Relaxed structures from a DFT study of interstitial H near the interface of amorphous HfO2 on amorphous Al2O3

They can include metastable forms and reference structures, such as a clean host or a free molecule. Learned potentials proposed many of the starting structures, and made any amorphous part.

A periodic cell (Al52HHf40O158, charge +1), relaxed in r2SCAN:
251
Lattice="11 0 0 0 11 0 0 0 23.3476" pbc="T T T"
Al 7.749 5.73 -0.002
O 0.728 4.498 0.13
O 3.863 5.358 0.327
Hf 0.027 6.537 0.255
Hf 1.191 9.486 0.328
Hf 4.694 2.316 0.448
O 2.422 0.15 0.509
O 9.666 3.056 0.517
O 7.088 7.243 0.673
Hf 8.156 1.828 0.803
Hf 4.532 9.974 0.925
O 1.777 7.566 1.121
Hf 8.063 8.945 1.105
O 10.053 8.212 1.162
O 4.434 7.765 1.267
O 8.591 10.968 1.473
O 7.501 4.981 1.617
O 1.008 1.924 1.672
O 6.304 9.814 1.8
O 4.393 1.183 2.004
O 5.074 3.817 1.953
O 10.201 5.618 2.018
Hf 5.467 5.9 1.966
Hf 0.088 3.746 2.158
O 0.915 9.82 2.342
O 7.035 1.755 2.589
O 3.463 9.925 2.603
Hf 2.37 0.721 2.754
O 1.664 4.414 3.026
Hf 2.872 8.008 3.054
Hf 10.645 8.356 3.169
O 8.432 9.029 3.181
O 3.885 6.285 3.275
Hf 8.481 5.247 3.361
Hf 7.373 10.902 3.393
O 9.571 3.468 3.546
O 6.615 6.471 3.517
Hf 5.294 2.652 3.655
O 1.162 7.189 3.674
O 3.489 1.842 4.134
O 9.422 6.958 4.193
O 7.109 3.964 4.337
O 1.27 0.844 4.433
O 8.968 0.557 4.478
O 4.526 4.257 4.605
Hf 2.608 5.155 4.611
O 6.36 9.744 4.741
Hf 7.472 7.939 4.774
O 3.212 8.537 4.926
O 10.767 9.165 4.989
O 6.456 1.545 5.122
Hf 8.39 2.502 5.071
Hf 10.775 0.117 5.495
O 1.903 3.513 5.559
Hf 5.712 5.545 5.7
O 7.741 6.046 5.773
O 5.75 7.577 5.867
O 1.321 6.053 6.036
Hf 4.625 9.276 6.026
O 4.178 0.257 6.061
Hf 2.636 1.628 6.106
O 10.045 5.077 6.121
Hf 10.527 7.173 6.103
O 10.283 2.086 6.185
O 8.589 8.602 6.247
O 3.801 5.872 6.464
O 1.415 0.02 6.829
O 8.084 3.172 6.917
O 4.347 2.816 6.99
Hf 0.629 4.12 7.011
Hf 5.645 1.231 7.186
O 0.911 8.206 7.318
O 9.899 10.626 7.414
O 7.725 0.821 7.488
Hf 8.425 5.103 7.506
O 6.272 5.008 7.562
Hf 7.918 9.836 7.599
Hf 2.539 6.95 7.673
O 5.875 10.11 7.68
O 1.599 2.427 7.825
O 3.69 8.692 7.832
O 9.597 6.91 7.869
Hf 9.42 1.792 8.094
O 10.06 3.801 8.419
O 1.484 5.325 8.398
Hf 0.641 9.935 8.37
O 3.852 0.776 8.634
Hf 4.867 4.016 8.649
O 5.991 2.336 8.927
O 4.104 5.894 9.295
O 10.989 0.82 9.37
O 8.393 9.244 9.383
Hf 4.275 9.921 9.418
Hf 2.206 1.65 9.608
O 8.371 5.475 9.551
O 3.163 3.513 9.686
O 2.12 10.338 9.747
O 2.206 7.307 9.914
Hf 9.428 7.325 9.876
O 10.983 8.684 9.918
O 8.841 2.175 9.994
O 5.791 8.442 10.006
Hf 2.159 5.233 10.296
O 5.851 10.931 10.408
Hf 9.574 4.042 10.528
O 0.765 3.78 10.555
O 5.61 3.972 10.784
Hf 5.613 1.875 10.882
Hf 4.54 7.122 10.862
O 10.53 6.042 11.01
Hf 7.238 9.592 11.073
O 3.722 1.485 11.225
O 3.634 8.942 11.225
Hf 10.184 0.828 11.296
Hf 1.518 8.88 11.352
O 8.368 7.856 11.5
O 1.284 1.438 11.579
O 8.236 0.263 11.769
O 3.199 5.945 11.998
O 6.134 6.476 12.025
O 10.158 2.68 12.118
O 8.241 4.42 12.052
Al 6.505 4.731 12.059
O 10.977 10.105 12.102
Al 0.867 3.161 12.222
Al 2.745 1.198 12.712
O 6.475 2.073 12.703
Al 10.738 6.263 12.774
O 1.109 7.44 12.827
Al 7.475 7.309 12.976
O 6.817 9.075 13.001
O 0.634 4.76 13.097
O 2.127 10.445 13.209
Al 8.121 1.314 13.334
O 2.245 2.899 13.351
O 4.26 0.623 13.62
O 9.059 6.321 13.566
Al 2.731 6.6 13.616
O 9.816 0.71 13.688
O 6.567 4.562 13.854
Al 0.336 10.654 13.869
Al 8.36 4.521 13.975
O 3.539 8.184 13.986
Al 5.625 1.53 14.187
Al 3.58 10.007 14.248
O 8.627 2.789 14.305
O 7.015 0.458 14.534
O 4.358 5.84 14.472
Al 1.518 4.083 14.664
O 6.74 7.277 14.738
Al 6.825 9.693 14.668
O 0.866 1.189 14.877
Al 10.22 2.098 14.913
Al 4.885 7.506 15.004
Al 5.367 4.582 15.123
O 1.937 5.835 15.063
O 10.822 9.619 15.21
O 10.833 3.791 15.343
O 5.171 9.482 15.304
O 5.217 2.764 15.406
O 8.221 9.155 15.613
O 8.418 5.179 15.793
O 3.09 10.825 15.764
Al 8.205 7.275 15.871
Al 2.193 1.345 16.022
O 2.406 3.198 15.974
O 9.977 7.052 16.201
O 9.662 1.194 16.331
Al 9.321 10.395 16.347
Al 10.249 5.167 16.425
Al 0.049 8.43 16.493
O 4.283 7.311 16.669
Al 2.289 6.254 16.795
O 5.845 4.877 16.868
Al 4.339 10.293 16.993
O 1.618 7.908 17.142
Al 5.517 2.365 17.171
Al 7.629 4.655 17.326
O 0.737 5.484 17.341
O 5.33 0.688 17.404
O 7.252 2.839 17.373
O 7.353 7.158 17.471
Al 8.525 1.644 17.566
O 10.339 9.664 17.632
O 8.017 10.967 17.608
O 2.491 1.551 17.733
Al 2.517 3.389 17.763
Al 5.606 7.606 17.782
O 9.593 4.381 17.942
O 3.188 5.163 17.903
O 5.496 9.311 18.023
O 2.944 10.067 18.184
O 4.414 3.151 18.413
Al 4.902 4.968 18.429
Al 2.104 8.655 18.668
Al 6.821 10.28 18.666
O 1.157 3.526 18.943
Al 0.161 5.032 19.012
O 9.133 2.055 19.144
O 7.615 5.133 19.068
Al 2.683 0.503 19.227
O 5.315 6.574 19.153
Al 10.683 10.36 19.228
Al 8.003 6.995 19.251
O 0.85 0.621 19.533
O 9.714 6.913 19.509
O 7.604 8.874 19.497
Al 8.821 3.849 19.584
O 0.687 8.988 19.686
O 1.11 6.256 19.945
O 3.067 7.918 19.918
O 6.703 0.436 20.096
Al 0.993 2.284 20.185
O 2.748 1.977 20.282
Al 3.992 3.185 20.335
O 5.372 4.433 20.262
O 9.449 10.771 20.396
Al 8.268 1.278 20.532
O 10.265 4.247 20.548
Al 0.002 7.557 20.455
O 3.801 10.649 20.513
Al 2.693 6.306 20.727
O 7.86 3.062 20.887
Al 5.734 6.107 20.917
O 2.982 4.517 21.047
O 7.268 6.983 21.009
Al 3.983 8.908 21.102
Al 7.241 8.731 21.21
Al 5.287 0.329 21.256
O 5.072 2.249 21.404
Al 6.381 3.493 21.631
O 5.654 9.376 21.583
O 4.323 6.947 21.686
O 0.477 2.413 21.901
Al 9.532 10.619 22.142
O 0.078 8.072 22.176
O 8.461 1.001 22.309
Al 10.335 3.856 22.345
O 6.307 5.119 22.437
O 1.951 6.302 22.402
O 8.386 9.291 22.448
O 9.408 5.533 22.734
O 3.11 8.963 22.737
Al 2.402 4.493 22.762
O 0.07 10.95 22.897
O 5.179 0.425 23.038
H 4.623 5.258 23.052
O 2.818 2.795 23.2
Al 1.339 1.528 23.273
O 6.621 2.753 23.294
Al 3.284 7.19 23.31

A periodic cell (Al52HHf40O158, charge +1), relaxed in r2SCAN:
251
Lattice="11 0 0 0 11 0 0 0 23.3476" pbc="T T T"
Al 3.304 7.132 0.071
O 0.769 4.502 0.154
Hf 0.055 6.537 0.26
Hf 1.18 9.488 0.351
O 2.419 0.155 0.463
Hf 4.698 2.263 0.46
O 9.673 3.062 0.516
O 3.768 5.426 0.537
O 7.145 7.251 0.597
Hf 8.158 1.839 0.809
Hf 4.524 9.973 1.031
O 10.06 8.221 1.149
Hf 8.074 8.932 1.094
O 1.752 7.592 1.173
O 4.435 7.799 1.364
O 8.593 10.977 1.446
O 7.465 4.953 1.589
O 1 1.933 1.686
O 6.322 9.799 1.825
Hf 5.353 5.787 1.88
O 4.394 1.087 2
O 5.05 3.715 1.96
O 10.177 5.622 2.001
Hf 0.072 3.765 2.167
O 0.844 9.891 2.327
O 7.032 1.742 2.591
O 3.386 9.909 2.662
Hf 2.333 0.718 2.769
O 1.637 4.416 3.058
Hf 2.886 7.963 3.103
Hf 10.64 8.368 3.16
O 8.45 9.038 3.171
Hf 8.428 5.255 3.34
O 3.896 6.246 3.338
Hf 7.386 10.892 3.39
O 9.544 3.473 3.539
O 6.596 6.454 3.483
Hf 5.293 2.612 3.683
O 1.146 7.202 3.7
O 3.474 1.82 4.127
O 9.414 6.957 4.171
O 7.085 3.95 4.335
O 1.256 0.85 4.447
O 8.972 0.562 4.478
O 4.516 4.207 4.62
Hf 2.609 5.122 4.633
Hf 7.455 7.921 4.735
O 6.35 9.738 4.722
O 3.204 8.494 4.979
O 10.761 9.166 4.987
O 6.464 1.529 5.136
Hf 8.393 2.507 5.067
Hf 10.762 0.112 5.498
O 1.889 3.488 5.572
Hf 5.712 5.54 5.653
O 7.743 6.03 5.738
O 5.751 7.569 5.862
O 1.325 6.041 6.041
Hf 4.635 9.27 6.031
O 4.178 0.25 6.059
Hf 2.63 1.615 6.114
O 10.048 5.078 6.121
Hf 10.526 7.171 6.082
O 10.278 2.085 6.192
O 8.57 8.597 6.218
O 3.809 5.833 6.481
O 1.414 0.016 6.832
O 8.084 3.172 6.914
O 4.334 2.804 6.983
Hf 0.623 4.12 7.02
Hf 5.644 1.227 7.189
O 0.91 8.202 7.31
O 9.895 10.617 7.409
O 7.722 0.817 7.5
O 6.273 5.009 7.529
Hf 8.418 5.109 7.489
Hf 7.918 9.827 7.581
Hf 2.546 6.949 7.659
O 5.876 10.107 7.676
O 1.593 2.424 7.835
O 3.696 8.689 7.843
O 9.587 6.921 7.852
Hf 9.411 1.796 8.094
O 10.052 3.808 8.418
O 1.488 5.33 8.401
Hf 0.636 9.929 8.362
O 3.854 0.78 8.631
Hf 4.856 4.033 8.61
O 5.986 2.36 8.912
O 4.104 5.901 9.291
O 10.976 0.818 9.365
O 8.386 9.246 9.371
Hf 4.277 9.928 9.418
O 8.362 5.486 9.538
Hf 2.209 1.65 9.603
O 3.169 3.512 9.688
O 2.115 10.345 9.74
O 2.208 7.313 9.915
Hf 9.415 7.336 9.862
O 10.979 8.686 9.914
O 8.838 2.19 9.997
O 5.79 8.457 10.007
Hf 2.17 5.24 10.294
O 5.857 10.953 10.394
O 0.755 3.808 10.548
Hf 9.567 4.063 10.521
O 5.61 3.994 10.776
Hf 5.607 1.902 10.866
Hf 4.538 7.134 10.854
O 10.509 6.062 11.008
Hf 7.238 9.611 11.064
O 3.726 1.475 11.228
O 3.633 8.953 11.222
Hf 10.178 0.848 11.285
Hf 1.517 8.894 11.337
O 8.363 7.875 11.495
O 1.279 1.459 11.569
O 8.234 0.28 11.764
Al 6.503 4.754 12.05
O 3.202 5.97 12.004
O 6.129 6.497 12.023
O 10.154 2.697 12.12
O 8.239 4.443 12.05
O 10.973 10.124 12.09
Al 0.86 3.185 12.209
Al 2.735 1.227 12.705
O 6.464 2.088 12.694
Al 10.729 6.295 12.764
O 1.105 7.468 12.821
Al 7.467 7.335 12.971
O 6.809 9.1 12.996
O 0.625 4.792 13.085
O 2.127 10.463 13.197
Al 8.114 1.334 13.325
O 2.254 2.946 13.315
O 9.054 6.352 13.569
Al 2.729 6.647 13.61
O 4.218 0.679 13.677
O 9.802 0.718 13.691
O 6.566 4.598 13.849
Al 0.334 10.672 13.846
Al 8.356 4.547 13.966
O 3.539 8.221 13.998
Al 5.621 1.563 14.188
O 8.626 2.814 14.296
Al 3.56 10.036 14.262
O 7.01 0.485 14.528
O 4.353 5.884 14.492
Al 1.522 4.139 14.629
O 6.738 7.308 14.741
Al 6.829 9.72 14.662
O 0.88 1.231 14.806
Al 10.224 2.127 14.887
Al 4.888 7.545 15.014
Al 5.365 4.62 15.119
O 1.924 5.896 15.054
O 10.842 9.651 15.212
O 10.847 3.817 15.334
O 5.175 9.523 15.312
O 5.222 2.813 15.388
O 8.234 9.176 15.594
O 8.426 5.204 15.789
O 3.046 10.804 15.799
Al 2.22 1.4 15.922
O 2.446 3.263 15.909
Al 8.216 7.295 15.86
O 9.99 7.081 16.2
O 9.684 1.218 16.313
Al 9.345 10.418 16.312
Al 10.261 5.189 16.416
Al 0.066 8.457 16.499
O 4.295 7.378 16.686
Al 2.297 6.313 16.786
O 5.843 4.888 16.877
Al 4.37 10.312 16.986
Al 5.51 2.419 17.151
O 1.644 7.972 17.177
O 5.276 0.752 17.334
Al 7.631 4.67 17.316
O 0.748 5.532 17.33
O 7.256 2.857 17.358
Al 8.53 1.661 17.535
O 7.369 7.162 17.47
O 2.394 1.632 17.632
O 10.332 9.682 17.626
O 8.022 10.986 17.569
Al 2.504 3.471 17.704
Al 5.624 7.621 17.806
O 9.616 4.393 17.932
O 3.201 5.214 17.867
O 5.544 9.344 18.042
O 3.016 10.131 18.292
O 4.367 3.169 18.395
Al 4.893 4.981 18.442
Al 2.14 8.694 18.719
Al 6.924 10.236 18.674
O 1.198 3.597 18.938
Al 0.157 5.096 19.006
Al 2.516 0.635 19.055
O 9.148 2.051 19.113
O 7.637 5.128 19.061
O 5.32 6.578 19.169
Al 8.056 6.965 19.236
Al 10.652 10.38 19.22
O 0.763 0.706 19.475
O 9.783 6.841 19.493
O 7.744 8.863 19.471
Al 8.839 3.836 19.568
O 0.69 9.03 19.694
O 1.149 6.272 19.955
O 3.081 7.932 19.97
O 6.733 0.427 20.058
Al 0.93 2.383 20.191
O 2.712 1.95 20.251
Al 3.969 3.175 20.347
O 5.356 4.413 20.251
O 9.445 10.789 20.407
Al 8.288 1.292 20.515
O 10.31 4.173 20.536
Al 0.036 7.568 20.462
O 7.845 3.044 20.84
Al 2.708 6.284 20.781
O 3.693 10.657 20.77
Al 5.771 6.067 20.954
O 7.295 6.984 20.956
O 2.99 4.501 21.114
Al 4.048 8.745 21.223
Al 7.309 8.712 21.171
Al 5.405 0.3 21.287
H 3.123 0.048 21.449
O 5.074 2.194 21.372
O 5.7 9.385 21.392
Al 6.383 3.473 21.622
O 4.371 6.941 21.726
O 0.485 2.405 21.923
O 0.089 8.079 22.174
Al 9.525 10.645 22.159
O 8.449 1.023 22.3
Al 10.38 3.866 22.366
O 6.433 5.088 22.375
O 1.968 6.337 22.427
O 8.385 9.312 22.435
O 9.456 5.526 22.711
O 3.167 8.936 22.812
Al 2.521 4.546 22.9
O 0.069 10.951 22.894
O 5.21 0.349 23.044
O 2.843 2.781 23.223
Al 1.331 1.553 23.299
O 6.604 2.716 23.278
Al 7.788 5.71 23.338

A periodic cell (Al52HHf40O158, charge +1), relaxed in r2SCAN:
251
Lattice="11 0 0 0 11 0 0 0 23.3476" pbc="T T T"
Al 3.32 7.15 0.012
O 0.774 4.493 0.15
Hf 0.062 6.537 0.249
Hf 1.183 9.475 0.357
O 2.394 0.153 0.539
Hf 4.686 2.301 0.454
O 9.679 3.058 0.546
O 3.771 5.428 0.504
O 7.164 7.243 0.617
Hf 8.152 1.844 0.82
Hf 4.517 9.997 0.974
O 10.081 8.239 1.142
Hf 8.075 8.938 1.091
O 1.76 7.581 1.151
O 4.436 7.817 1.312
O 8.604 10.988 1.456
O 7.48 4.939 1.585
O 0.992 1.937 1.717
O 6.324 9.831 1.774
Hf 5.351 5.809 1.858
O 4.397 1.133 1.994
O 5.054 3.744 1.959
O 10.186 5.638 1.993
Hf 0.075 3.772 2.183
O 0.9 9.835 2.365
O 7.034 1.752 2.598
O 3.449 9.924 2.656
Hf 2.352 0.706 2.777
O 1.65 4.415 3.052
Hf 2.89 7.989 3.071
Hf 10.655 8.326 3.159
O 8.441 9.031 3.164
Hf 8.418 5.252 3.342
O 3.897 6.269 3.308
Hf 7.381 10.89 3.38
O 6.596 6.453 3.476
O 9.548 3.483 3.553
Hf 5.29 2.627 3.679
O 1.172 7.17 3.689
O 3.482 1.82 4.135
O 9.412 6.947 4.177
O 7.082 3.95 4.34
O 8.966 0.554 4.478
O 1.26 0.845 4.454
O 4.508 4.226 4.61
Hf 2.602 5.157 4.62
Hf 7.449 7.922 4.73
O 6.337 9.734 4.701
O 3.199 8.507 4.957
O 10.765 9.147 4.981
O 6.457 1.533 5.137
Hf 8.391 2.5 5.068
Hf 10.762 0.098 5.494
O 1.898 3.507 5.569
Hf 5.706 5.542 5.657
O 7.737 6.032 5.743
O 5.747 7.572 5.857
O 1.314 6.05 6.045
Hf 4.626 9.27 6.019
O 4.172 0.251 6.068
Hf 2.626 1.622 6.108
O 10.043 5.08 6.134
Hf 10.512 7.174 6.094
O 10.277 2.075 6.188
O 8.564 8.603 6.213
O 3.801 5.857 6.467
O 1.413 0.013 6.833
O 8.085 3.167 6.917
O 4.341 2.806 6.99
Hf 0.627 4.121 7.016
Hf 5.645 1.224 7.186
O 0.901 8.2 7.319
O 9.898 10.611 7.412
O 7.724 0.809 7.495
O 6.268 5.008 7.533
Hf 8.413 5.104 7.494
Hf 7.919 9.82 7.59
Hf 2.539 6.949 7.659
O 5.876 10.101 7.674
O 1.597 2.422 7.833
O 3.691 8.689 7.837
O 9.569 6.927 7.859
Hf 9.415 1.788 8.092
O 10.058 3.797 8.419
O 1.488 5.326 8.402
Hf 0.643 9.93 8.366
O 3.859 0.774 8.642
Hf 4.868 4.021 8.624
O 5.994 2.345 8.92
O 4.11 5.894 9.293
O 10.986 0.813 9.369
O 8.394 9.242 9.382
Hf 4.282 9.918 9.415
O 8.37 5.473 9.545
Hf 2.216 1.649 9.606
O 3.172 3.511 9.685
O 2.123 10.335 9.748
O 2.208 7.306 9.917
Hf 9.424 7.326 9.871
O 10.983 8.681 9.921
O 8.841 2.175 9.996
O 5.8 8.445 10.008
Hf 2.171 5.233 10.292
O 5.861 10.938 10.406
Hf 9.578 4.044 10.519
O 0.769 3.789 10.553
O 5.619 3.982 10.782
Hf 5.623 1.887 10.874
Hf 4.55 7.122 10.855
O 10.527 6.047 11.008
Hf 7.246 9.6 11.071
O 3.735 1.49 11.231
O 3.641 8.939 11.224
Hf 10.194 0.828 11.289
Hf 1.524 8.879 11.337
O 8.373 7.862 11.503
O 1.293 1.444 11.578
O 8.25 0.264 11.776
O 3.213 5.951 12.002
O 6.141 6.483 12.028
O 10.161 2.679 12.115
O 8.253 4.43 12.053
Al 6.518 4.739 12.053
O 10.99 10.111 12.105
Al 0.869 3.166 12.216
Al 2.756 1.211 12.714
O 6.488 2.083 12.7
Al 10.745 6.27 12.766
O 1.119 7.446 12.827
Al 7.481 7.319 12.976
O 6.823 9.084 13.005
O 0.632 4.765 13.095
O 2.14 10.465 13.22
Al 8.137 1.329 13.329
O 2.251 2.913 13.343
O 4.267 0.646 13.641
O 9.07 6.33 13.574
Al 2.741 6.624 13.607
O 9.829 0.718 13.699
O 6.584 4.578 13.854
Al 0.352 10.666 13.866
Al 8.375 4.532 13.967
O 3.549 8.204 13.999
Al 5.642 1.548 14.19
O 8.644 2.803 14.307
Al 3.588 10.028 14.259
O 7.033 0.476 14.536
O 4.375 5.862 14.487
Al 1.533 4.095 14.648
O 6.754 7.287 14.745
Al 6.838 9.713 14.665
O 0.883 1.201 14.885
Al 10.238 2.111 14.909
O 1.954 5.847 15.047
Al 4.901 7.528 15.009
Al 5.385 4.6 15.119
O 10.833 9.634 15.211
O 10.857 3.8 15.347
O 5.186 9.504 15.313
O 5.244 2.788 15.412
O 8.233 9.172 15.614
O 8.44 5.181 15.804
O 3.095 10.836 15.783
Al 8.217 7.296 15.873
Al 2.208 1.359 16.031
O 2.433 3.203 15.959
O 9.987 7.067 16.213
O 9.69 1.214 16.335
Al 9.341 10.415 16.332
Al 10.27 5.178 16.418
Al 0.059 8.447 16.493
O 4.301 7.343 16.678
Al 2.324 6.288 16.767
O 5.858 4.868 16.878
Al 4.359 10.318 16.998
O 1.631 7.929 17.138
Al 5.537 2.403 17.18
Al 7.638 4.671 17.324
O 0.773 5.505 17.314
O 5.319 0.732 17.389
O 7.281 2.854 17.412
O 7.362 7.169 17.472
Al 8.559 1.658 17.571
O 10.348 9.685 17.631
O 8.034 10.991 17.597
Al 2.546 3.437 17.729
O 2.5 1.586 17.759
Al 5.621 7.639 17.799
O 3.219 5.192 17.864
O 9.658 4.38 17.955
O 5.518 9.348 18.038
O 2.942 10.079 18.191
O 4.392 3.175 18.438
Al 4.919 5.019 18.433
Al 2.109 8.657 18.674
Al 6.872 10.281 18.67
O 1.236 3.562 18.939
Al 0.205 5.073 18.977
O 9.217 2.045 19.147
O 7.662 5.144 19.056
Al 2.614 0.505 19.198
O 5.326 6.608 19.164
Al 10.673 10.38 19.232
Al 8.034 6.996 19.252
O 0.81 0.694 19.53
O 9.756 6.846 19.515
O 7.686 8.892 19.474
Al 8.851 3.85 19.569
O 0.685 9.01 19.682
O 1.145 6.267 19.942
O 3.065 7.947 19.938
O 6.723 0.453 20.075
Al 0.697 2.406 20.162
O 5.4 4.474 20.24
Al 4.026 3.293 20.315
O 2.677 2.032 20.372
O 9.459 10.788 20.416
Al 8.281 1.288 20.532
O 10.374 4.069 20.527
Al 0.023 7.56 20.46
O 3.721 10.734 20.547
O 7.844 3.055 20.822
Al 2.715 6.331 20.774
Al 5.749 6.123 20.979
O 7.279 7.018 20.973
O 3.013 4.547 21.09
Al 3.961 8.927 21.136
Al 5.299 0.325 21.228
H 2.855 1.651 21.245
Al 7.256 8.755 21.179
O 5.047 2.26 21.345
O 5.652 9.416 21.454
Al 6.394 3.5 21.625
O 4.335 6.981 21.707
O 0.457 2.357 21.943
O 0.073 8.075 22.167
Al 9.524 10.645 22.168
O 8.475 1.044 22.307
Al 10.389 3.842 22.401
O 6.424 5.11 22.387
O 1.95 6.336 22.41
O 8.365 9.329 22.435
O 9.461 5.494 22.686
O 3.12 8.973 22.771
Al 2.517 4.553 22.877
O 0.055 10.948 22.936
O 5.141 0.411 23.004
O 2.819 2.758 23.164
Al 1.272 1.507 23.342
O 6.604 2.718 23.263
Al 7.8 5.705 23.341
